Relaxed structures: amorphous SiO2/HfO2 with an oxide layer of 75% Te and 25% Mo

Each slab has the added oxide between SiO2 below and HfO2 above. Learned potentials melted, quenched and relaxed it. DFT then relaxed only its middle, for up to 12 steps.

A slab (Hf24Mo2O114Si24Te6), relaxed in r2SCAN:
170
Lattice="10.5 0 0 0 10.5 0 0 0 30" pbc="T T F"
O 1.498 8.148 5.055
O 4.139 8.991 5.184
O 9.318 9.075 5.157
O 6.758 9.815 5.424
O 3.448 6.298 5.474
Si 2.994 7.885 5.658
Si 0.307 8.926 5.846
O 0.81 10.486 5.949
Si 5.265 9.789 6.11
Si 8.231 9.89 6.083
O 5.073 0.924 6.285
O 8.931 0.849 6.474
O 4.364 3.748 6.515
O 0.397 2.699 6.727
Si 3.603 5.219 6.735
Si 0.012 1.104 6.837
Si 4.455 2.186 7.122
O 2.082 4.79 7.166
O 2.952 1.601 7.32
O 2.825 8.132 7.265
O 10.45 8.149 7.264
O 5.263 8.869 7.488
O 8.076 9.159 7.516
Si 1.056 3.74 7.836
O 4.382 6.175 7.843
O 8.307 6.559 7.935
Si 4.171 7.804 8.124
Si 9.045 8.014 8.094
O 0.596 0.721 8.335
O 5.297 2.321 8.521
O 6.665 4.502 8.636
O 10.365 4.466 8.642
Si 2.056 1.378 8.653
O 1.788 2.936 9.039
Si 7.604 5.735 9.182
Si 6.377 3.116 9.42
O 7.684 2.17 9.604
O 3.764 8.193 9.655
O 9.365 8.18 9.653
O 2.89 0.779 9.868
Te 7.378 0.198 10.021
O 6.735 6.796 10.051
Si 10.14 4.538 10.246
O 1.219 9.093 10.191
O 8.641 5.134 10.283
O 9.304 0.159 10.395
Si 10.148 9.249 10.602
O 0.789 5.533 10.796
Si 2.652 8.565 10.812
O 5.651 3.362 10.861
O 10.241 3.207 11.146
O 7.232 9.117 11.21
O 6.223 0.837 11.393
Si 2.767 0.801 11.506
Si 6.935 7.575 11.475
O 2.429 7.266 11.739
O 3.137 9.752 11.819
O 1.231 1.177 11.921
Si 5.471 2.165 11.953
O 3.888 1.793 12.138
O 10.04 8.844 12.147
Si 1.431 6.082 12.171
O 5.527 7.316 12.264
Si 0.028 2.21 12.382
O 8.145 7.011 12.417
O 9.078 1.616 12.87
O 2.27 5.017 13.071
O 0.174 6.518 13.109
Si 9.492 7.637 13.067
O 6.204 2.622 13.321
O 0.637 2.902 13.72
Te 5.096 6.631 13.999
O 6.236 10.214 14.131
Te 7.803 2.117 14.326
O 3.984 8.071 14.482
O 8.324 3.813 14.648
O 9.281 8.186 14.556
Te 1.417 4.279 14.739
O 6.414 7.522 14.941
O 2.951 3.293 15.156
Mo 5.286 9.413 15.282
O 3.913 0.055 15.585
Si 9.989 8.127 16.005
O 0.698 9.261 16.037
O 0.065 6.589 16.186
O 5.849 5.107 16.293
Hf 3.537 1.927 16.513
O 5.506 2.108 16.593
O 0.462 3.324 16.575
Te 7.633 5.567 16.713
O 6.129 9.441 16.811
O 9.186 1.303 16.937
O 2.401 5.705 16.911
O 8.959 8.433 17.18
O 1.954 0.947 17.272
O 8.196 3.867 17.529
Si 0.992 6.258 17.527
O 4.671 7.347 17.605
Te 1.802 9.555 17.582
Mo 9.703 2.744 17.66
Hf 4.295 5.444 17.682
O 3.673 3.214 18.187
O 0.948 7.724 18.271
O 7.467 6.353 18.402
Hf 5.807 2.415 18.525
O 0.303 5.263 18.596
O 4.803 0.343 18.672
Hf 5.458 8.742 18.785
O 5.866 4.412 18.868
O 0.414 10.109 18.891
Hf 9.285 8.778 19.117
O 7.512 1.827 19.331
O 10.291 2.352 19.311
O 7.367 9.394 19.289
O 3.493 5.603 19.511
O 3.656 8.824 19.782
O 2.309 1.898 20.335
Hf 3.512 3.658 20.323
O 5.716 7.247 20.29
O 9.315 7.296 20.294
O 4.924 2.13 20.448
Hf 6.898 5.596 20.351
Hf 3.748 0.37 20.494
Hf 7.236 0.422 20.61
Hf 0.549 0.886 20.604
Hf 0.15 5.802 20.583
O 1.638 7.138 20.924
Hf 3.53 7.094 20.858
O 9.148 10.285 20.909
O 8.8 4.816 21.03
O 1.819 4.441 21.14
O 5.505 9.991 21.148
O 1.901 10.053 21.148
O 5.292 4.666 21.202
O 0.166 0.695 22.73
O 3.651 0.687 22.724
O 7.171 0.689 22.729
O 0.168 5.944 22.724
O 3.668 5.94 22.727
O 7.149 5.943 22.729
O 0.162 3.421 22.927
O 3.66 3.411 22.911
O 7.156 3.417 22.917
O 0.166 8.667 22.916
O 3.664 8.663 22.919
O 7.168 8.667 22.926
Hf 1.914 4.534 23.208
Hf 5.406 4.536 23.212
Hf 8.909 4.532 23.209
Hf 1.915 9.784 23.21
Hf 5.414 9.778 23.208
Hf 8.918 9.786 23.216
Hf 0.163 1.948 24.313
Hf 3.658 1.947 24.305
Hf 7.159 1.95 24.307
Hf 0.166 7.2 24.307
Hf 3.663 7.196 24.311
Hf 7.163 7.196 24.313
O 1.91 0.656 24.685
O 5.409 0.656 24.672
O 8.916 0.658 24.687
O 1.916 3.098 24.736
O 5.406 3.097 24.736
O 8.905 3.097 24.735
O 1.916 5.907 24.679
O 5.409 5.904 24.69
O 8.911 5.907 24.676
O 1.913 8.349 24.737
O 5.413 8.346 24.738
O 8.918 8.346 24.739

A slab (Hf24Mo2O114Si24Te6), relaxed in r2SCAN:
170
Lattice="10.5 0 0 0 10.5 0 0 0 30" pbc="T T F"
O 9.98 6.447 5.025
O 8.835 9.25 5.046
O 1.002 4.284 5.371
O 8.344 1.584 5.452
Si 9.176 7.733 5.663
O 4.013 0.08 5.827
O 3.7 4.014 5.788
O 8.813 4.104 5.766
O 5.351 8.254 5.819
O 2.123 1.965 5.892
Si 10.143 5.045 5.865
O 7.734 7.048 5.856
Si 8.335 0.041 5.974
O 6.27 3.27 6.037
Si 2.203 3.553 6.197
Si 7.845 2.907 6.288
O 1.362 9.98 6.25
O 6.756 10.362 6.314
O 5.545 5.747 6.407
Si 5.262 9.753 6.443
Si 2.582 0.539 6.479
Si 6.294 7.138 6.536
Si 5.084 4.227 6.605
O 10.095 8.07 6.96
O 9.394 0.018 7.23
Si 0.196 9.522 7.315
O 10.331 5.324 7.468
O 1.98 3.914 7.785
O 7.871 2.614 7.903
O 4.989 9.603 8.03
O 2.798 0.661 8.078
O 6.611 7.559 8.084
O 4.756 4.007 8.174
Si 0.583 4.335 8.514
O 10.26 2.956 8.687
O 0.914 9.46 8.764
Si 5.96 8.722 9.024
O 3.022 8.495 9.121
Si 2.382 9.981 9.146
Si 8.794 2.565 9.226
O 3.618 5.966 9.5
Si 4.598 4.68 9.625
O 6.987 9.752 9.676
O 8.569 1.162 9.991
O 0.846 4.974 9.988
Si 3.688 7.457 10.141
O 5.202 8.006 10.256
O 8.465 3.644 10.38
O 3.975 3.442 10.472
O 5.867 5.197 10.507
O 2.477 0.056 10.637
Si 7.194 0.542 10.612
O 5.98 1.655 10.59
O 1.47 2.444 11.266
Si 4.915 2.537 11.464
O 2.967 7.412 11.576
Si 2.353 1.206 11.771
Te 1.346 4.431 11.751
Si 8.647 3.714 11.993
O 7.326 0.083 12.148
Si 6.193 5.087 12.133
O 3.868 1.58 12.236
O 0.585 6.225 12.339
O 10.199 3.867 12.432
O 7.792 5.008 12.364
O 5.564 3.6 12.497
Te 1.36 7.923 12.521
O 8.113 2.449 12.828
O 1.718 0.467 13.073
O 5.702 6.285 13.058
O 9.624 0.398 13.272
Si 8.079 0.901 13.334
O 8.089 7.837 13.338
Si 0.47 0.65 14.086
O 2.168 7.841 14.131
Mo 6.885 7.268 14.377
O 5.107 8.245 14.566
O 0.528 2.143 14.722
O 7.423 0.699 14.768
O 7.475 5.885 15.148
Te 3.905 9.489 15.231
O 0.612 10.024 15.225
O 0.546 4.928 15.325
O 7.376 8.456 15.92
Mo 0.103 3.441 15.986
Te 3.338 6.346 16.345
O 5.134 10.397 16.374
O 8.826 3.36 16.49
Hf 7.128 10.213 16.514
O 6.232 3.673 16.628
O 3.478 4.179 16.592
O 3.199 8.4 16.583
O 9.144 0.474 17.029
Te 0.165 9.8 17.097
O 1.06 3.204 17.366
O 1.576 0.467 17.52
Te 4.585 3 17.471
Si 7.6 3.83 17.472
O 1.826 6.333 17.459
O 4.714 6.381 17.604
O 7.977 5.259 18.077
O 7.157 10.197 18.664
O 7.446 2.766 18.765
O 3.121 2.405 19.124
O 5.083 4.017 19.056
O 10.18 7.761 19.17
O 10.243 10.374 19.22
Hf 1.414 1.405 19.341
O 10.139 2.387 19.321
Hf 8.524 1.008 19.398
Hf 1.517 6.675 19.389
O 3.268 7.871 19.366
O 6.736 7.349 19.461
Hf 4.808 6.42 19.634
Hf 8.615 6.418 19.564
O 0.049 5.312 19.817
O 2.914 5.385 20.023
O 5.051 10.171 20.533
Hf 6.686 9.063 20.628
O 1.789 10.411 20.648
Hf 3.512 3.613 20.729
Hf 6.616 3.624 20.709
Hf 10.024 3.694 20.813
O 8.258 4.894 20.822
Hf 10.22 9.036 20.792
Hf 3.4 9.191 20.848
O 8.411 10.206 20.953
O 1.496 2.783 21.144
O 5.244 5.053 21.122
O 8.376 2.356 21.191
O 8.627 7.699 21.241
O 1.403 7.78 21.224
O 5.086 2.408 21.278
O 4.988 7.742 21.282
O 3.251 3.624 22.886
O 6.756 3.628 22.888
O 10.252 3.625 22.882
O 3.266 8.878 22.893
O 6.762 8.879 22.898
O 10.257 8.874 22.895
O 3.257 1.101 23.083
O 6.758 1.105 23.089
O 10.258 1.1 23.077
O 3.257 6.354 23.08
O 6.757 6.355 23.088
O 10.257 6.354 23.081
Hf 1.506 2.219 23.367
Hf 5.006 2.22 23.374
Hf 8.509 2.22 23.37
Hf 1.508 7.47 23.375
Hf 5.009 7.471 23.38
Hf 8.509 7.473 23.38
Hf 3.254 4.884 24.467
Hf 6.756 4.885 24.472
Hf 10.255 4.883 24.465
Hf 3.259 10.136 24.475
Hf 6.759 10.137 24.479
Hf 10.259 10.138 24.473
O 1.504 3.594 24.836
O 5.005 3.594 24.841
O 8.506 3.596 24.839
O 1.511 8.845 24.844
O 5.009 8.847 24.849
O 1.506 0.787 24.898
O 5.005 0.787 24.903
O 8.512 0.788 24.9
O 1.506 6.034 24.896
O 5.003 6.034 24.903
O 8.508 6.035 24.9
O 8.509 8.846 24.852

A slab (Hf24Mo2O114Si24Te6), relaxed in r2SCAN:
170
Lattice="10.5 0 0 0 10.5 0 0 0 30" pbc="T T F"
O 6.786 10.088 5.14
O 9.535 0.22 5.345
O 4.285 0.281 5.333
O 1.712 0.873 5.268
O 4.627 8.132 5.399
O 4.343 5.45 5.647
O 7.779 2.079 5.699
O 3.583 2.873 5.692
O 2.183 6.984 5.715
Si 5.308 9.598 5.75
Si 8.001 0.454 5.878
Si 3.167 1.306 5.901
O 9.868 6.897 6.024
Si 0.483 0.132 6.08
Si 3.774 6.914 6.111
O 8.024 4.979 6.291
O 0.832 9.074 6.353
Si 4.42 4.039 6.474
Si 0.841 7.464 6.502
Si 7.532 3.424 6.623
O 5.934 3.531 6.681
Si 8.569 6.41 6.913
O 7.524 7.674 7.155
O 5.565 9.463 7.347
O 7.997 10.326 7.407
O 0.487 0.898 7.527
O 3.092 1.121 7.506
O 3.866 6.94 7.755
Si 7.041 9.083 7.909
O 8.294 2.97 7.974
O 3.903 4.361 7.989
O 1.005 6.893 8.026
O 9.058 6.115 8.424
Si 1.804 0.98 8.471
Si 3.947 5.738 8.862
Si 10.304 6.855 9.127
O 2.012 10.021 9.239
O 6.951 8.608 9.433
O 1.744 2.133 9.588
Si 8.34 3.038 9.6
O 5.408 6.197 9.563
O 9.804 8.282 9.748
O 5.178 0.396 9.969
O 9.873 2.975 9.998
O 3.039 5.412 10.129
O 7.415 1.841 10.243
O 7.747 4.365 10.321
O 0.238 5.846 10.267
Si 6.224 7.414 10.272
O 2.137 7.572 10.561
Si 2.121 9.178 10.644
Si 0.802 2.794 10.743
Si 6.051 1.384 10.955
Si 1.695 5.816 10.999
O 7.367 6.754 11.196
O 5.257 8.287 11.231
Si 9.866 8.928 11.246
Si 4.886 9.863 11.251
O 1.508 4.076 11.387
O 5.203 2.701 11.48
O 0.818 9.552 11.512
O 3.318 9.843 11.543
O 8.962 10.277 11.454
Si 7.796 5.272 11.645
O 0.43 1.717 11.914
O 5.913 0.277 12.195
O 9.61 7.809 12.383
Si 9.696 0.849 12.46
Te 4.826 4.222 12.523
O 9.164 5.276 12.51
O 1.298 6.219 12.586
O 6.649 4.713 12.703
O 8.572 1.923 13.04
Si 10.233 6.438 12.964
O 10.091 10.41 13.727
O 4.587 3.713 14.274
O 10.304 6.498 14.609
O 1.572 1.338 14.665
O 1.76 9.024 14.691
Mo 8.543 2.599 14.798
O 7.586 6.648 15.031
O 9.883 3.655 15.059
O 7.043 3.424 15.254
Te 0.403 10.3 15.402
O 9.251 8.844 15.623
Te 1.75 2.889 15.73
O 8.825 1.267 15.834
Te 5.755 7.007 15.762
Te 2.221 7.543 15.838
Te 9.147 7.062 16.023
O 3.462 2.531 16.41
Hf 5.281 3.298 16.388
O 3.912 8.049 16.419
O 5.761 5.404 16.841
O 6.511 8.248 16.91
O 6.067 1.67 17.049
O 0.882 1.98 17.106
O 1.114 8.366 17.101
O 1.277 5.222 17.448
O 5.124 3.576 18.577
O 10.325 10.389 18.817
O 7.656 3.488 18.866
O 10.418 3.609 18.946
O 7.767 6.823 18.857
O 2.469 7.031 18.944
O 2.345 10.446 18.9
O 7.37 10.415 18.927
Hf 6.478 1.809 18.959
O 2.335 3.416 18.979
O 0.02 6.781 19.022
O 5.238 6.9 18.976
Hf 6.515 8.498 18.991
Hf 1.04 1.639 19.102
Mo 1.02 5.119 19.152
Hf 6.308 5.205 19.174
Hf 1.096 8.673 19.174
O 4.819 1.559 20.127
O 4.866 8.995 20.112
Hf 3.731 3.398 20.318
Hf 8.925 10.422 20.335
Hf 8.962 3.443 20.436
Hf 3.759 6.987 20.354
O 10.069 1.685 20.538
Hf 9.024 6.893 20.453
Hf 3.574 10.467 20.452
O 4.83 5.108 20.61
O 10.089 8.675 20.607
O 2.28 5.211 20.729
O 10.121 5.154 20.744
O 7.58 1.714 20.833
O 7.571 8.596 20.804
O 2.326 1.694 20.871
O 7.55 5.176 20.86
O 2.358 8.704 20.884
O 3.459 3.433 22.515
O 8.71 3.429 22.512
O 3.459 6.932 22.514
O 8.708 6.928 22.512
O 3.459 10.43 22.515
O 8.708 10.428 22.513
O 0.93 3.429 22.711
O 6.181 3.428 22.709
O 0.931 6.931 22.709
O 6.18 6.929 22.708
O 0.931 10.431 22.71
O 6.18 10.429 22.708
Hf 2.043 1.68 22.998
Hf 7.293 1.679 22.994
Hf 2.044 5.182 22.998
Hf 7.294 5.179 22.995
Hf 2.045 8.681 22.997
Hf 7.293 8.68 22.995
Hf 4.708 3.429 24.1
Hf 9.956 3.428 24.098
Hf 4.707 6.928 24.098
Hf 9.956 6.928 24.098
Hf 4.707 10.428 24.099
Hf 9.957 10.428 24.099
O 0.602 1.678 24.522
O 3.41 1.682 24.473
O 5.852 1.679 24.521
O 8.659 1.682 24.47
O 0.6 5.179 24.52
O 3.41 5.186 24.474
O 5.852 5.178 24.52
O 8.66 5.181 24.471
O 0.602 8.679 24.522
O 3.41 8.682 24.473
O 5.853 8.678 24.518
O 8.659 8.68 24.47

A slab (Hf24Mo2O114Si24Te6), relaxed in r2SCAN:
170
Lattice="10.5 0 0 0 10.5 0 0 0 30" pbc="T T F"
O 10.209 9.089 5.188
O 7.659 10.104 5.179
O 9.969 1.146 5.276
O 5.818 1.536 5.293
O 5.078 9.391 5.253
O 4.571 6.675 5.369
O 2.568 8.235 5.389
O 1.618 2.688 5.539
O 4.926 4.071 5.74
Si 9.177 10.267 5.709
Si 6.171 0 5.754
O 2.42 5.132 5.78
Si 4.148 8.184 5.843
O 7.561 3.459 5.928
Si 1.2 8.951 5.903
O 1.77 10.483 5.914
Si 0.911 1.338 6.045
Si 6.017 2.934 6.133
Si 4.015 5.354 6.157
Si 1.333 4.062 6.373
O 10.188 4.301 6.38
Si 8.727 3.839 7.017
O 0.701 8.116 7.207
O 9.097 10.41 7.349
O 6.209 0.022 7.384
O 4.386 8.223 7.465
O 0.667 1.459 7.644
O 5.759 2.565 7.703
O 4.184 5.686 7.766
O 1.819 3.884 7.895
O 8.077 5.046 7.878
O 8.884 2.545 7.99
Si 9.695 1.157 8.235
Si 5.887 1.155 8.494
Si 4.749 7.035 8.526
O 6.361 6.863 8.736
Si 0.97 7.788 8.741
O 1.414 6.234 8.949
O 2.156 8.822 9.146
Si 7.338 5.636 9.177
O 4.53 0.782 9.298
Si 1.74 4.679 9.276
O 7.036 1.285 9.641
O 9.854 0.742 9.764
O 10.274 8.104 9.791
O 6.359 4.625 10.004
O 4.105 7.42 9.996
O 0.558 3.972 10.144
O 3.105 4.451 10.12
O 8.569 5.966 10.185
Si 2.934 8.454 10.517
Si 4.241 0.691 10.897
O 3.46 9.815 11.21
Si 6.999 1.353 11.275
O 3.476 2.05 11.33
Si 9.847 0.667 11.372
Si 0.149 8.212 11.386
Si 3.356 3.663 11.521
O 1.759 7.823 11.494
Si 6.322 4.327 11.601
O 5.636 0.618 11.723
Si 0.473 3.573 11.72
O 6.994 2.876 11.825
Si 8.853 5.798 11.772
O 8.307 0.646 11.872
O 0.087 2.007 11.932
O 10.493 9.762 11.863
O 4.765 4.276 12.11
O 9.662 7.167 12.182
O 9.792 4.553 12.277
O 7.326 5.426 12.341
O 1.958 3.859 12.367
O 7.158 8.858 13.822
O 7.865 1.571 14.839
Te 6.526 7.316 14.809
O 4.734 7.97 14.915
O 1.33 8.341 15.127
Te 8.016 3.424 15.299
Hf 7.565 10.145 15.317
O 5.475 0.075 15.566
O 5.18 3.143 15.72
O 9.519 9.631 15.678
O 9.84 3.268 15.844
O 8.802 5.62 15.818
O 3.108 5.112 15.959
Te 3.865 9.382 16.005
O 5.814 5.75 16.344
O 7.139 8.228 16.324
Mo 0.409 8.834 16.464
Te 10.398 5.097 16.61
Mo 4.521 4.61 16.734
Hf 5.535 1.633 17.055
O 7.39 3.202 17.08
O 1.432 10.175 17.131
O 0.047 7.172 17.194
O 7.336 0.35 17.256
O 3.541 8 17.347
O 4.06 0.209 17.568
O 4.024 2.941 17.831
O 9.642 4.758 18.375
Te 8.083 7.05 18.526
O 4.27 5.318 18.586
O 9.337 9.166 18.562
Hf 2.46 0.001 19.006
O 9.079 1.675 18.953
O 1.347 1.88 19.009
O 6.345 2.043 18.969
Te 8.05 0.02 19.07
Hf 7.96 3.473 19.144
O 1.738 5.272 19.14
O 7.082 5.393 19.122
Hf 2.889 7.166 19.108
O 6.727 8.263 19.072
O 1.393 8.604 19.083
Hf 2.78 3.399 19.404
O 3.762 9.107 19.777
O 3.597 1.403 19.974
O 9.312 6.96 20.099
Hf 0.199 5.241 20.479
Hf 5.479 5.318 20.527
Hf 0.043 8.751 20.543
Hf 0.024 1.752 20.555
O 9.405 3.58 20.597
O 4.147 6.851 20.628
Hf 5.326 1.883 20.691
Hf 5.451 8.593 20.661
O 4.198 3.708 20.762
O 9.375 10.469 20.792
O 1.368 10.479 20.932
O 6.729 3.527 20.983
O 1.382 3.498 21.056
O 1.236 6.995 21.075
O 6.171 10.498 21.071
O 6.588 6.938 21.2
O 0.172 1.742 22.718
O 5.423 1.744 22.723
O 0.177 5.245 22.721
O 5.426 5.242 22.722
O 0.175 8.746 22.721
O 5.425 8.745 22.723
O 2.7 1.744 22.921
O 7.951 1.743 22.918
O 2.704 5.242 22.919
O 7.953 5.243 22.916
O 2.703 8.744 22.919
O 7.952 8.743 22.925
Hf 1.59 3.493 23.205
Hf 6.839 3.493 23.205
Hf 1.592 6.993 23.205
Hf 6.841 6.993 23.207
Hf 1.59 10.492 23.204
Hf 6.84 10.493 23.208
Hf 4.175 1.743 24.31
Hf 9.427 1.742 24.306
Hf 4.178 5.242 24.309
Hf 9.426 5.242 24.306
Hf 4.177 8.743 24.308
Hf 9.43 8.742 24.309
O 0.222 3.493 24.676
O 3.031 3.494 24.734
O 5.473 3.492 24.679
O 8.281 3.493 24.729
O 0.224 6.994 24.677
O 3.033 6.994 24.731
O 5.474 6.991 24.679
O 8.283 6.99 24.733
O 0.225 10.494 24.678
O 3.032 10.493 24.732
O 5.473 10.495 24.68
O 8.284 10.495 24.734

A slab (Hf24Mo2O114Si24Te6), relaxed in r2SCAN:
170
Lattice="10.5 0 0 0 10.5 0 0 0 31" pbc="T T F"
O 7.376 3.233 5.317
O 6.539 0.26 5.725
Si 7.037 1.801 6.102
O 9.09 5.178 6.217
O 6.461 5.6 6.271
Si 7.638 4.477 6.358
O 8.537 1.467 6.63
O 4.227 7.091 6.731
O 10.352 9.984 6.687
O 5.668 2.308 6.842
O 6.605 8.215 6.79
O 0.634 2.072 6.91
O 10.481 7.232 6.945
Si 6.073 9.755 6.942
Si 5.798 6.813 7.1
O 4.453 9.65 7.079
Si 9.944 0.983 7.217
O 2.06 8.692 7.212
O 3.15 3.108 7.307
O 0.946 4.693 7.319
Si 10.15 5.696 7.343
Si 3.575 8.362 7.549
Si 0.469 8.68 7.463
Si 1.544 3.213 7.648
O 7.687 3.846 7.856
Si 4.573 2.698 7.968
O 6.627 10.364 8.358
O 5.784 6.479 8.708
O 9.738 0.863 8.817
O 9.519 5.755 8.836
O 4.537 1.378 8.924
O 5.279 3.87 8.883
O 0.088 8.867 9.044
O 3.736 7.984 9.138
O 1.504 2.949 9.236
Si 6.876 3.673 9.241
Si 5.978 0.838 9.489
O 7.014 2.115 9.641
Si 9.843 10.095 9.845
Si 5.003 7.298 9.861
Si 8.737 5.703 10.217
O 7.48 4.684 10.308
O 8.326 9.701 10.266
O 5.99 8.45 10.405
O 8.234 7.152 10.581
O 2.136 5.293 10.693
Si 7.499 8.521 10.95
Te 1.498 3.674 11.033
O 5.911 0.396 11.063
O 4.636 6.376 11.104
O 0.056 10.376 11.266
O 9.73 5.174 11.372
O 3.103 2.773 11.755
O 5.646 2.662 12.386
Si 6.266 1.158 12.456
O 7.526 8.617 12.574
Si 4.531 6.356 12.704
O 7.836 1.318 12.837
Si 4.205 3.258 12.848
Si 9.438 5.062 12.967
O 4.112 4.853 13.115
O 3.463 7.446 13.249
Hf 0.168 10.303 13.232
O 8.592 3.744 13.305
O 8.614 6.349 13.446
O 5.982 6.628 13.362
O 2.036 9.746 13.456
O 5.668 0.221 13.639
O 0.406 4.955 13.586
Si 7.379 7.373 13.61
O 10.169 1.6 13.86
Si 8.687 2.241 13.868
Si 2.91 8.629 14.216
O 4.017 2.605 14.319
O 9.651 9.19 14.461
O 4.155 9.264 15.04
O 7.372 7.843 15.167
O 7.995 2.292 15.348
O 1.857 3.548 15.301
Te 1.324 5.355 15.287
O 2.021 7.94 15.398
Te 5.201 0.273 15.464
Si 3.321 2.948 15.74
Te 8.71 8.73 16.187
O 10.349 4.666 16.312
O 9.756 7.141 16.29
O 3.139 1.511 16.419
O 6.387 9.735 16.558
O 4.051 4.019 16.653
O 2.33 6.065 17.1
Te 8.139 1.754 17.245
O 2.124 9.748 17.186
Te 8.938 5.55 17.275
Mo 2.586 8.03 17.267
O 4.317 8.081 17.559
O 0.017 1.408 17.692
O 6.382 2.27 17.726
O 7.88 7.851 18.005
Hf 1.952 1.141 18.097
O 8.857 3.332 18.076
Hf 3.191 4.565 18.435
O 1.997 3.044 18.569
Hf 6.052 8.645 18.74
O 9.861 6.03 18.804
O 1.88 7.907 18.902
O 6.49 10.399 19.248
O 4.524 6.048 19.386
O 4.687 3.637 19.511
O 7.301 5.738 19.522
O 3.983 0.908 19.589
Hf 5.816 1.876 19.67
Hf 9.974 2.091 19.667
O 0.938 0.675 19.838
O 1.924 5.497 19.759
O 8.091 1.467 19.861
Hf 8.794 7.288 20.102
O 4.593 8.632 20.223
Mo 5.916 5.014 20.374
Hf 3.09 7.188 20.413
O 7.176 8.364 20.57
O 9.645 9.032 20.573
O 0.063 3.444 20.867
O 6.588 3.449 20.918
Hf 7.798 10.308 21.147
O 2.362 8.873 21.346
Hf 3.974 10.294 21.317
Hf 0.758 5.141 21.392
Hf 0.751 10.072 21.468
O 5.931 0.706 21.637
O 9.666 6.328 21.622
O 9.526 0.797 21.807
O 5.756 6.024 21.769
O 2.396 0.853 21.923
O 2.411 6.228 21.973
O 0.711 4.932 23.507
O 4.205 4.933 23.506
O 7.708 4.937 23.501
O 0.706 10.183 23.504
O 4.214 10.184 23.502
O 7.704 10.185 23.504
O 0.707 2.208 23.704
O 4.21 2.208 23.697
O 7.708 2.213 23.688
O 0.71 7.458 23.699
O 4.208 7.46 23.695
O 7.707 7.461 23.697
Hf 2.457 1.096 23.987
Hf 5.96 1.093 23.986
Hf 9.455 1.095 23.988
Hf 2.459 6.343 23.991
Hf 5.957 6.345 23.986
Hf 9.458 6.346 23.987
Hf 0.708 3.681 25.091
Hf 4.21 3.678 25.088
Hf 7.708 3.679 25.083
Hf 0.708 8.929 25.087
Hf 4.209 8.929 25.086
Hf 7.707 8.93 25.088
O 2.46 2.53 25.514
O 5.962 2.528 25.511
O 9.453 2.531 25.514
O 2.457 4.971 25.465
O 5.956 4.97 25.457
O 9.456 4.973 25.458
O 2.46 7.782 25.515
O 5.957 7.779 25.514
O 9.458 7.781 25.513
O 2.458 10.222 25.456
O 5.957 10.222 25.462
O 9.453 10.223 25.459
